Relaxed structures from a DFT study of these cases:
- a Si dangling bond (backed by three Si) with added F near the interface of Al2O3 on Si(001)
- a Si dangling bond (backed by three Si) near the interface of Al2O3 on Si(001)

They can include metastable forms and reference structures, such as a clean host or a free molecule. Learned potentials proposed many of the starting structures, and made any amorphous part.

A periodic cell (Al54FH4O93Si104, charge +1), relaxed in r2SCAN:
256
Lattice="10.8885 0 0 0 10.8885 0 0.0498 0.3116 31.9149" pbc="T T T"
O 1.419 4.26 0.04
O 4.011 7.116 0.098
Si 8.345 2.597 0.527
Si 0.208 5.318 0.508
Si 5.082 5.943 0.514
Si 5.98 10.441 0.471
Si 7.713 8.774 0.624
Si 10.67 0.46 0.659
Si 2.537 3.208 0.679
Si 3.023 8.286 0.689
Si 6.819 1.361 1.803
Si 1.352 7.005 1.766
Si 6.776 6.993 1.832
Si 1.405 1.567 1.938
Si 9.53 4.192 1.851
Si 9.465 9.72 1.863
Si 4.074 4.366 1.965
Si 4.295 9.692 1.991
Si 5.481 2.859 3.13
Si 2.818 0.172 3.208
Si 8.176 5.609 3.15
Si 0.008 8.34 3.151
Si 8.144 0.153 3.303
Si 10.863 2.881 3.287
Si 2.683 5.72 3.262
Si 5.519 8.285 3.371
Si 6.817 4.235 4.524
Si 9.53 6.989 4.54
Si 1.403 9.694 4.528
Si 4.125 1.548 4.578
Si 9.487 1.537 4.615
Si 1.337 4.324 4.569
Si 4.077 6.978 4.667
Si 6.855 9.665 4.701
Si 10.858 0.126 5.87
Si 2.756 2.979 5.865
Si 5.462 5.568 5.945
Si 5.472 0.186 5.99
Si 8.149 2.913 5.96
Si 10.878 5.651 5.951
Si 2.714 8.347 5.982
Si 8.23 8.305 6.009
Si 1.081 1.822 7.009
Si 4.114 4.225 7.334
Si 9.474 4.324 7.305
Si 6.838 6.923 7.327
Si 1.387 6.961 7.34
Si 4.168 9.62 7.331
Si 6.847 1.522 7.353
Si 9.601 9.677 7.351
F 2.02 0.914 8.17
Si 8.226 0.142 8.694
Si 5.476 2.865 8.701
Si 10.802 2.969 8.673
Si 2.771 5.592 8.684
Si 8.172 5.616 8.734
Si 0.064 8.318 8.716
Si 5.511 8.268 8.718
Si 3.068 10.709 9.049
Si 1.414 4.209 10.018
Si 9.579 1.484 10.08
Si 6.853 4.203 10.082
Si 4.147 6.902 10.09
Si 9.582 6.967 10.067
Si 6.896 9.642 10.06
Si 4.241 1.487 10.158
Si 1.406 9.551 10.209
Si 2.744 2.811 11.395
Si 0.062 5.582 11.383
Si 0.051 0.125 11.491
Si 5.608 0.129 11.46
Si 8.195 2.828 11.455
Si 5.547 5.576 11.465
Si 2.794 8.199 11.514
Si 8.233 8.295 11.462
Si 4.167 4.14 12.707
Si 9.554 4.265 12.724
Si 4.204 9.65 12.718
Si 1.416 1.494 12.835
Si 1.388 6.862 12.844
Si 6.887 1.46 12.902
Si 6.915 6.94 12.873
Si 9.538 9.66 12.873
Si 10.852 2.913 14.081
Si 2.838 5.461 14.055
Si 5.547 8.386 14.142
Si 2.865 10.964 14.085
Si 5.459 2.831 14.188
Si 8.284 5.545 14.244
Si 10.888 8.245 14.191
Si 8.188 11.002 14.33
Si 4.161 6.934 15.288
Si 1.45 4.149 15.402
Si 1.444 9.647 15.388
Si 6.838 4.169 15.549
Si 4.109 1.444 15.582
Si 9.522 1.634 15.561
Si 9.602 6.915 15.707
Si 6.778 9.654 15.754
Si 0.473 0.569 16.453
Si 2.171 2.247 16.608
Si 2.682 8.111 16.633
Si 5.697 5.867 16.671
Si 0.523 5.778 16.779
Si 5.598 0.409 17.122
Si 7.961 2.707 17.064
Si 7.98 8.068 17.058
O 1.577 6.993 17.17
O 6.862 6.867 17.311
O 6.97 1.364 17.523
H 4.902 5.31 17.78
O 3.612 8.704 17.797
H 0.142 0.267 17.871
O 0.431 5.014 18.22
O 2.225 2.333 18.263
O 8.533 8.729 18.414
O 8.287 3.348 18.482
O 5.189 0.363 18.749
Al 1.627 0.838 19.315
Al 1.079 3.616 19.269
O 1.529 10.013 19.278
Al 7.03 0.876 19.433
Al 3.754 8.261 19.462
O 8.791 0.605 19.608
O 2.523 4.666 19.584
O 5.458 7.62 19.584
O 0.35 2.04 19.678
O 5.444 4.696 19.828
Al 1.185 6.04 19.768
O 7.941 5.617 19.863
Al 8.66 9.629 19.947
Al 6.278 6.16 20.028
O 2.271 7.465 20.004
O 10.713 7.198 20.099
Al 7.634 3.781 20.16
O 6.59 2.292 20.325
O 6.917 10.153 20.323
Al 0.879 8.773 20.36
Al 4.443 11.079 20.444
O 2.9 1.033 20.536
Al 9.839 1.601 20.634
Al 3.926 4.424 20.573
O 0.309 4.668 20.592
Al 9.14 6.632 20.711
O 4.3 9.381 20.72
O 10.195 9.628 20.801
Al 6.044 8.692 20.988
O 8.102 8.109 21.095
O 9.081 3.133 21.165
O 4.15 3.031 21.626
O 6.116 6.638 21.776
O 5.243 0.726 21.937
O 10.633 0.93 22.043
O 3.424 5.496 21.997
Al 2.831 1.908 22.076
Al 5.863 2.499 22.074
O 6.942 4.061 22.055
O 1.399 9.21 22.111
Al 10.454 4.436 22.157
O 9.101 5.689 22.237
O 1.543 3.114 22.387
Al 10.663 10.034 22.517
Al 4.666 6.47 22.749
O 6.241 9.137 22.751
O 7.381 1.671 22.915
Al 8.226 8.449 22.897
Al 6.688 10.93 22.922
Al 8.341 3.12 22.978
Al 2.19 4.649 22.976
O 0.736 5.608 23.061
Al 7.239 5.577 23.102
O 10.015 8.307 23.177
O 2.192 0.889 23.342
O 3.999 7.966 23.265
O 8.374 10.223 23.252
Al 2.446 8.771 23.413
Al 0.441 1.805 23.516
O 10.085 3.168 23.451
Al 10.922 6.997 23.949
O 5.301 2.733 23.964
O 5.505 5.572 23.978
O 7.675 7.148 23.959
O 10.771 10.821 24.246
O 7.965 4.35 24.311
Al 4.998 9.179 24.281
O 3.006 4.141 24.433
O 5.755 10.828 24.511
O 1.481 7.845 24.577
Al 4.77 4.21 24.707
O 3.221 9.758 24.731
Al 9.156 10.488 24.84
Al 2.166 0.445 25.093
Al 5.09 1.425 25.089
O 1.052 2.059 25.301
O 10.264 6.171 25.359
Al 8.881 5.074 25.591
Al 7.415 7.684 25.645
O 5.726 8.288 25.645
O 3.462 1.58 25.701
O 8.57 9.051 25.702
Al 2.327 3.163 25.848
O 8.579 0.615 26.189
Al 2.019 8.45 26.197
O 7.729 6.105 26.445
O 1.45 10.229 26.434
O 4.511 4.353 26.484
O 5.889 2.026 26.559
O 1.857 4.914 26.569
O 9.883 4.24 26.809
O 3.485 7.443 26.751
Al 0.29 5.763 26.914
Al 3.407 5.712 27.053
Al 7.368 1.377 27.169
O 0.817 7.535 27.188
Al 5.195 8.118 27.41
Al 8.241 9.761 27.364
O 2.747 2.897 27.723
Al 4.737 2.872 27.669
O 7.258 8.302 27.683
Al 0.413 10.879 27.723
Al 9.677 2.992 27.981
O 9.951 9.736 27.965
O 7.969 2.661 28.164
Al 7.621 6.603 28.167
O 7.061 10.898 28.213
O 10.624 1.537 28.322
O 5.664 6.553 28.261
O 4.679 9.435 28.364
O 9.444 6.902 28.524
Al 10.656 8.144 28.488
O 0.517 5.244 28.684
O 4.438 1.363 28.768
Al 1.913 4.209 28.83
O 3.325 5.291 28.837
Al 2.71 1.553 28.938
O 1.795 10.957 28.925
O 5.605 3.785 28.952
Al 5.455 10.761 29.096
O 7.962 5.238 29.29
Al 5.007 5.408 29.405
Al 7.289 3.648 29.509
Al 9.812 5.422 29.603
O 9.901 3.525 29.677
O 1.653 2.714 29.88
O 0.568 8.584 29.905
Al 10.86 2.092 30.151
Al 1.397 9.961 30.361
O 5.685 10.912 30.823
O 0.379 0.45 31.019
O 5.516 5.573 31.03
O 7.514 3.172 31.139
O 10.263 6.036 31.16
H 8.182 8.698 31.159
H 3.412 2.894 31.526
O 2.625 9.67 31.492
O 9.765 2.006 31.882

A periodic cell (Al54FH4O93Si104, charge -1), relaxed in r2SCAN:
256
Lattice="10.8885 0 0 0 10.8885 0 0.0498 0.3116 31.9149" pbc="T T T"
O 1.464 4.257 -0.001
O 4.047 7.087 0.08
Si 8.378 2.581 0.542
Si 0.25 5.307 0.514
Si 5.119 5.922 0.528
Si 6.017 10.438 0.489
Si 7.745 8.77 0.636
Si 10.703 0.436 0.683
Si 2.57 3.199 0.678
Si 3.062 8.257 0.69
Si 6.887 1.339 1.836
Si 1.392 6.983 1.786
Si 6.814 6.979 1.836
Si 1.44 1.557 1.943
Si 9.574 4.171 1.856
Si 9.499 9.7 1.889
Si 4.11 4.345 1.969
Si 4.321 9.68 1.983
Si 5.533 2.845 3.128
Si 2.846 0.15 3.216
Si 8.22 5.596 3.155
Si 0.051 8.326 3.177
Si 10.892 2.857 3.306
Si 2.715 5.679 3.286
Si 8.222 0.148 3.358
Si 5.55 8.28 3.368
Si 6.862 4.226 4.53
Si 4.174 1.537 4.556
Si 1.383 4.264 4.6
Si 9.57 6.963 4.563
Si 1.411 9.704 4.565
Si 9.597 1.494 4.7
Si 4.115 6.963 4.661
Si 6.889 9.65 4.71
Si 2.793 2.894 5.872
Si 5.51 5.576 5.944
Si 0.148 0.199 6.027
Si 5.485 0.163 5.989
Si 8.192 2.888 5.96
Si 0.026 5.606 5.973
Si 2.747 8.335 5.963
Si 8.267 8.302 6.019
Si 4.141 4.232 7.291
Si 9.526 4.254 7.333
Si 6.862 6.936 7.33
Si 1.4 6.973 7.338
Si 4.122 9.653 7.337
Si 9.64 9.698 7.325
Si 6.858 1.521 7.351
Si 1.532 1.619 7.446
F 2.612 2.732 8.547
Si 8.233 0.133 8.685
Si 5.482 2.876 8.693
Si 10.835 2.873 8.702
Si 2.771 5.595 8.676
Si 8.197 5.597 8.718
Si 0.044 8.321 8.708
Si 5.492 8.295 8.687
Si 2.768 10.946 8.728
Si 4.128 1.478 10.047
Si 1.368 4.236 10.039
Si 6.866 9.662 10.042
Si 9.535 1.498 10.102
Si 6.847 4.217 10.067
Si 4.127 6.937 10.064
Si 9.563 6.979 10.058
Si 1.39 9.639 10.109
Si 5.537 0.173 11.384
Si 2.737 2.841 11.393
Si 0.041 5.626 11.391
Si 5.525 5.598 11.44
Si 2.761 8.278 11.443
Si 8.207 8.317 11.44
Si 0.029 0.138 11.473
Si 8.164 2.853 11.463
Si 4.151 4.165 12.705
Si 9.536 4.292 12.722
Si 4.186 9.681 12.684
Si 1.402 1.516 12.82
Si 1.375 6.931 12.811
Si 6.832 1.474 12.866
Si 6.895 6.956 12.855
Si 9.52 9.679 12.858
Si 2.82 5.512 14.024
Si 10.837 2.936 14.07
Si 5.522 8.41 14.114
Si 2.849 10.981 14.072
Si 5.443 2.855 14.181
Si 8.263 5.565 14.241
Si 10.872 8.278 14.188
Si 8.156 0.141 14.299
Si 4.143 6.965 15.279
Si 1.439 4.187 15.379
Si 1.43 9.672 15.39
Si 9.499 1.654 15.546
Si 4.095 1.464 15.572
Si 6.817 4.19 15.554
Si 9.588 6.937 15.702
Si 6.762 9.67 15.732
Si 0.466 0.609 16.436
Si 2.162 2.285 16.585
Si 2.665 8.132 16.633
Si 5.676 5.896 16.665
Si 0.513 5.801 16.769
Si 7.961 8.088 17.049
Si 5.585 0.421 17.104
Si 7.948 2.725 17.055
O 1.569 7.01 17.198
O 6.839 6.891 17.332
O 6.957 1.378 17.529
H 4.875 5.359 17.782
O 3.589 8.722 17.811
H 0.162 0.33 17.871
O 0.424 5.032 18.22
O 2.203 2.358 18.254
O 8.504 8.744 18.422
O 8.274 3.343 18.492
O 5.188 0.369 18.751
Al 1.61 0.852 19.284
Al 1.075 3.626 19.251
O 1.511 10.025 19.299
Al 7.016 0.887 19.414
Al 3.73 8.275 19.467
O 8.779 0.611 19.615
O 2.518 4.677 19.587
O 5.432 7.625 19.609
O 0.344 2.056 19.692
Al 1.17 6.05 19.745
O 5.446 4.693 19.839
O 7.931 5.62 19.868
Al 8.645 9.639 19.946
Al 6.27 6.168 20.022
O 2.255 7.474 20.023
O 10.698 7.207 20.099
Al 7.617 3.783 20.152
O 6.579 2.29 20.334
O 6.907 10.17 20.344
Al 4.434 0.206 20.43
Al 0.863 8.779 20.365
O 2.889 1.048 20.518
Al 9.829 1.609 20.632
Al 3.919 4.428 20.571
O 0.304 4.68 20.59
Al 9.128 6.638 20.708
O 4.282 9.399 20.724
O 10.175 9.628 20.814
Al 6.025 8.71 20.988
O 8.086 8.111 21.101
O 9.07 3.141 21.17
O 4.138 3.037 21.632
O 6.114 6.622 21.785
O 5.221 0.732 21.943
O 10.615 0.936 22.049
O 3.417 5.497 22.001
Al 2.819 1.906 22.066
Al 5.852 2.499 22.076
O 6.932 4.058 22.064
Al 10.442 4.439 22.149
O 1.384 9.215 22.122
O 9.093 5.696 22.239
O 1.529 3.111 22.384
Al 10.648 10.04 22.522
Al 4.66 6.467 22.752
O 6.221 9.136 22.755
O 7.372 1.669 22.917
Al 8.217 8.445 22.9
Al 6.673 10.931 22.915
Al 8.331 3.12 22.977
Al 2.182 4.644 22.971
O 0.729 5.604 23.066
Al 7.229 5.578 23.102
O 10.005 8.305 23.189
O 2.185 0.892 23.343
O 3.989 7.962 23.271
O 8.36 10.219 23.255
Al 2.437 8.772 23.416
Al 0.434 1.813 23.515
O 10.076 3.173 23.452
O 5.299 2.73 23.974
O 5.493 5.571 23.989
Al 10.913 6.992 23.954
O 7.662 7.149 23.966
O 10.757 10.824 24.249
O 7.957 4.349 24.314
Al 4.99 9.178 24.285
O 3.003 4.121 24.419
O 5.745 10.829 24.514
O 1.474 7.843 24.579
Al 4.758 4.206 24.711
O 3.214 9.761 24.731
Al 9.141 10.493 24.842
Al 2.157 0.451 25.098
Al 5.083 1.425 25.099
O 1.049 2.064 25.3
O 10.252 6.164 25.362
Al 8.877 5.062 25.598
O 3.456 1.581 25.717
Al 7.406 7.679 25.655
O 5.716 8.286 25.652
O 8.553 9.055 25.702
Al 2.318 3.177 25.859
O 8.569 0.624 26.183
Al 2.011 8.443 26.202
O 7.721 6.094 26.448
O 1.441 10.224 26.436
O 4.49 4.346 26.487
O 1.853 4.933 26.516
O 5.886 2.027 26.567
O 9.882 4.223 26.811
O 3.477 7.439 26.765
Al 0.291 5.746 26.914
Al 3.384 5.704 27.068
Al 7.366 1.38 27.178
O 0.809 7.524 27.181
Al 5.188 8.109 27.421
Al 8.232 9.755 27.368
O 2.726 2.911 27.747
Al 4.726 2.868 27.68
O 7.261 8.287 27.683
Al 0.414 10.861 27.747
Al 9.685 2.98 27.998
O 9.941 9.721 27.956
O 7.972 2.657 28.176
Al 7.622 6.587 28.174
O 7.057 10.892 28.209
O 10.617 1.515 28.338
O 5.661 6.545 28.266
O 4.69 9.434 28.371
O 9.45 6.879 28.515
Al 10.65 8.131 28.482
O 0.534 5.226 28.677
O 4.43 1.357 28.767
Al 1.914 4.195 28.93
O 3.32 5.284 28.853
O 1.805 10.939 28.925
Al 2.701 1.543 28.95
O 5.605 3.781 28.951
Al 5.458 10.759 29.12
O 7.97 5.225 29.293
Al 5.008 5.404 29.422
Al 7.285 3.641 29.532
Al 9.824 5.408 29.617
O 9.922 3.519 29.681
O 1.645 2.678 29.909
O 0.578 8.581 29.879
Al 10.845 2.067 30.196
Al 1.415 9.941 30.374
O 5.722 10.93 30.83
O 0.399 0.416 31.028
O 5.552 5.552 31.03
O 7.546 3.149 31.142
O 10.308 6.03 31.153
H 8.216 8.707 31.163
H 3.441 2.894 31.511
O 2.666 9.617 31.46
O 9.798 1.983 31.867

A periodic cell (Al54FH4O93Si104, charge -1), relaxed in r2SCAN:
256
Lattice="10.8885 0 0 0 10.8885 0 0.0498 0.3116 31.9149" pbc="T T T"
O 1.447 4.245 0.025
O 4.054 7.142 0.069
Si 0.244 5.306 0.532
Si 5.111 5.964 0.516
Si 6.019 10.444 0.498
Si 8.392 2.589 0.555
Si 10.722 0.445 0.682
Si 2.572 3.207 0.699
Si 3.052 8.274 0.718
Si 7.752 8.781 0.65
Si 6.887 1.349 1.841
Si 1.399 6.969 1.817
Si 6.808 6.994 1.847
Si 9.577 4.178 1.887
Si 9.53 9.706 1.875
Si 1.45 1.558 1.964
Si 4.107 4.399 1.955
Si 4.326 9.693 2.005
Si 5.553 2.92 3.079
Si 2.868 0.172 3.241
Si 8.22 5.618 3.168
Si 0.056 8.33 3.181
Si 8.235 0.147 3.337
Si 0.025 2.864 3.329
Si 2.713 5.666 3.329
Si 5.538 8.277 3.383
Si 4.181 1.661 4.497
Si 6.874 4.24 4.543
Si 9.578 6.97 4.577
Si 1.44 9.681 4.567
Si 9.584 1.508 4.691
Si 1.391 4.244 4.67
Si 4.107 6.966 4.698
Si 6.935 9.616 4.684
Si 5.8 0.474 5.692
Si 0.083 0.122 5.974
Si 2.786 2.867 5.968
Si 8.242 2.94 5.964
Si 0.014 5.6 5.983
Si 5.497 5.559 5.957
Si 2.67 8.26 5.985
Si 8.26 8.275 6.027
F 4.565 10.617 6.707
Si 1.425 1.488 7.346
Si 4.138 4.216 7.331
Si 6.857 6.912 7.345
Si 6.944 1.599 7.363
Si 9.575 4.256 7.354
Si 1.361 6.925 7.375
Si 9.614 9.663 7.353
Si 3.755 9.347 7.706
Si 8.235 0.142 8.684
Si 0.04 2.852 8.676
Si 5.473 2.855 8.69
Si 2.777 5.575 8.688
Si 8.195 5.569 8.717
Si 5.511 8.241 8.734
Si 0.037 8.306 8.729
Si 2.616 0.126 8.839
Si 4.11 1.481 10.042
Si 1.403 4.209 10.036
Si 6.869 9.657 10.042
Si 9.567 1.498 10.09
Si 6.835 4.197 10.072
Si 4.131 6.903 10.098
Si 9.542 6.964 10.063
Si 1.306 9.641 10.186
Si 5.517 0.156 11.369
Si 2.739 2.821 11.384
Si 8.168 2.838 11.435
Si 0.039 5.597 11.367
Si 2.75 8.269 11.422
Si 8.19 8.309 11.444
Si 10.854 0.134 11.527
Si 5.53 5.564 11.459
Si 4.148 4.142 12.707
Si 9.529 4.274 12.708
Si 4.172 9.664 12.675
Si 1.392 1.504 12.82
Si 6.823 1.465 12.841
Si 1.372 6.914 12.791
Si 6.889 6.944 12.86
Si 9.475 9.662 12.889
Si 2.811 5.499 14.01
Si 10.832 2.929 14.059
Si 5.515 8.401 14.104
Si 2.845 10.973 14.059
Si 5.437 2.837 14.171
Si 8.264 5.556 14.228
Si 10.867 8.259 14.173
Si 8.123 11.02 14.302
Si 4.136 6.952 15.265
Si 1.432 4.177 15.369
Si 1.43 9.655 15.372
Si 9.49 1.644 15.53
Si 6.817 4.176 15.535
Si 4.09 1.447 15.565
Si 9.586 6.924 15.694
Si 6.743 9.659 15.735
Si 0.458 0.591 16.418
Si 2.153 2.269 16.565
Si 5.677 5.883 16.646
Si 2.664 8.121 16.622
Si 0.514 5.795 16.761
Si 7.945 2.717 17.043
Si 7.956 8.078 17.039
Si 5.578 0.412 17.098
O 1.567 7.004 17.198
O 6.837 6.877 17.323
O 6.954 1.37 17.522
H 4.875 5.339 17.76
O 3.589 8.714 17.799
H 0.152 0.308 17.852
O 2.198 2.351 18.236
O 0.424 5.026 18.213
O 8.501 8.734 18.413
O 8.27 3.34 18.479
O 5.187 0.366 18.748
Al 1.079 3.621 19.238
Al 1.613 0.849 19.272
O 1.515 10.021 19.291
Al 7.016 0.885 19.406
Al 3.732 8.274 19.456
O 8.78 0.608 19.606
O 2.523 4.671 19.575
O 5.435 7.626 19.598
O 0.347 2.052 19.683
Al 1.173 6.046 19.733
O 5.45 4.692 19.83
O 7.934 5.619 19.859
Al 8.647 9.636 19.936
Al 6.273 6.168 20.008
O 2.258 7.47 20.016
Al 7.618 3.781 20.14
O 10.701 7.204 20.09
O 6.581 2.288 20.327
O 6.909 10.168 20.338
Al 4.435 0.202 20.423
Al 0.866 8.776 20.356
O 2.891 1.048 20.509
Al 9.832 1.606 20.623
Al 3.922 4.426 20.562
O 0.313 4.674 20.584
Al 9.13 6.638 20.698
O 4.283 9.395 20.718
O 10.177 9.626 20.805
Al 6.027 8.707 20.981
O 8.089 8.11 21.094
O 9.072 3.14 21.159
O 4.142 3.036 21.625
O 6.117 6.624 21.773
O 5.222 0.731 21.937
O 10.617 0.935 22.041
O 3.421 5.495 21.993
Al 2.824 1.902 22.058
Al 5.856 2.499 22.068
O 6.935 4.058 22.058
Al 10.445 4.44 22.139
O 1.387 9.213 22.114
O 9.096 5.696 22.23
O 1.537 3.107 22.384
Al 10.653 10.039 22.514
Al 4.664 6.467 22.741
O 6.224 9.136 22.748
O 7.375 1.669 22.91
Al 8.221 8.446 22.892
Al 6.676 10.93 22.907
Al 8.334 3.12 22.967
Al 2.187 4.643 22.966
O 0.733 5.603 23.059
Al 7.234 5.579 23.093
O 10.009 8.306 23.181
O 2.189 0.886 23.334
O 3.993 7.961 23.265
O 8.361 10.219 23.253
O 10.079 3.174 23.442
Al 2.441 8.772 23.407
Al 0.439 1.814 23.505
Al 10.919 6.992 23.946
O 5.304 2.733 23.97
O 5.499 5.574 23.98
O 7.667 7.15 23.959
O 10.761 10.824 24.243
O 7.963 4.351 24.308
Al 4.995 9.178 24.279
O 3.008 4.13 24.419
O 5.748 10.829 24.507
O 1.478 7.844 24.572
Al 4.766 4.21 24.705
O 3.216 9.757 24.728
Al 9.146 10.492 24.837
Al 2.16 0.451 25.09
Al 5.091 1.426 25.095
O 1.055 2.065 25.291
O 10.262 6.164 25.356
Al 8.883 5.065 25.591
Al 7.414 7.682 25.648
O 5.725 8.29 25.647
O 3.461 1.58 25.704
O 8.566 9.054 25.7
Al 2.328 3.172 25.852
O 8.568 0.619 26.184
Al 2.018 8.449 26.192
O 7.734 6.101 26.445
O 1.448 10.23 26.434
O 4.506 4.351 26.483
O 1.863 4.927 26.531
O 5.892 2.027 26.566
O 9.887 4.228 26.808
O 3.484 7.445 26.758
Al 0.297 5.752 26.91
Al 3.401 5.71 27.06
Al 7.372 1.382 27.182
O 0.815 7.529 27.174
Al 5.199 8.117 27.417
Al 8.241 9.761 27.365
O 2.746 2.908 27.736
Al 4.74 2.875 27.681
O 7.267 8.295 27.68
Al 0.425 10.87 27.747
Al 9.691 2.988 27.998
O 9.951 9.731 27.955
O 7.978 2.661 28.18
Al 7.631 6.595 28.171
O 7.067 10.896 28.217
O 10.63 1.528 28.334
O 5.669 6.55 28.256
O 4.698 9.439 28.371
O 9.456 6.893 28.523
Al 10.661 8.14 28.477
O 0.536 5.237 28.676
O 4.444 1.364 28.772
O 3.331 5.289 28.843
Al 1.922 4.204 28.894
O 1.818 10.947 28.927
Al 2.714 1.552 28.95
O 5.617 3.788 28.957
Al 5.467 10.762 29.125
O 7.978 5.234 29.293
Al 5.016 5.413 29.416
Al 7.299 3.648 29.538
Al 9.832 5.421 29.622
O 9.926 3.528 29.68
O 1.658 2.698 29.896
O 0.595 8.59 29.87
Al 10.86 2.087 30.194
Al 1.416 9.955 30.377
O 5.716 10.925 30.84
O 0.406 0.441 31.018
O 5.549 5.586 31.025
O 7.562 3.17 31.155
O 10.31 6.031 31.166
H 8.203 8.706 31.175
H 3.437 2.898 31.529
O 2.627 9.645 31.512
O 9.814 2.001 31.88
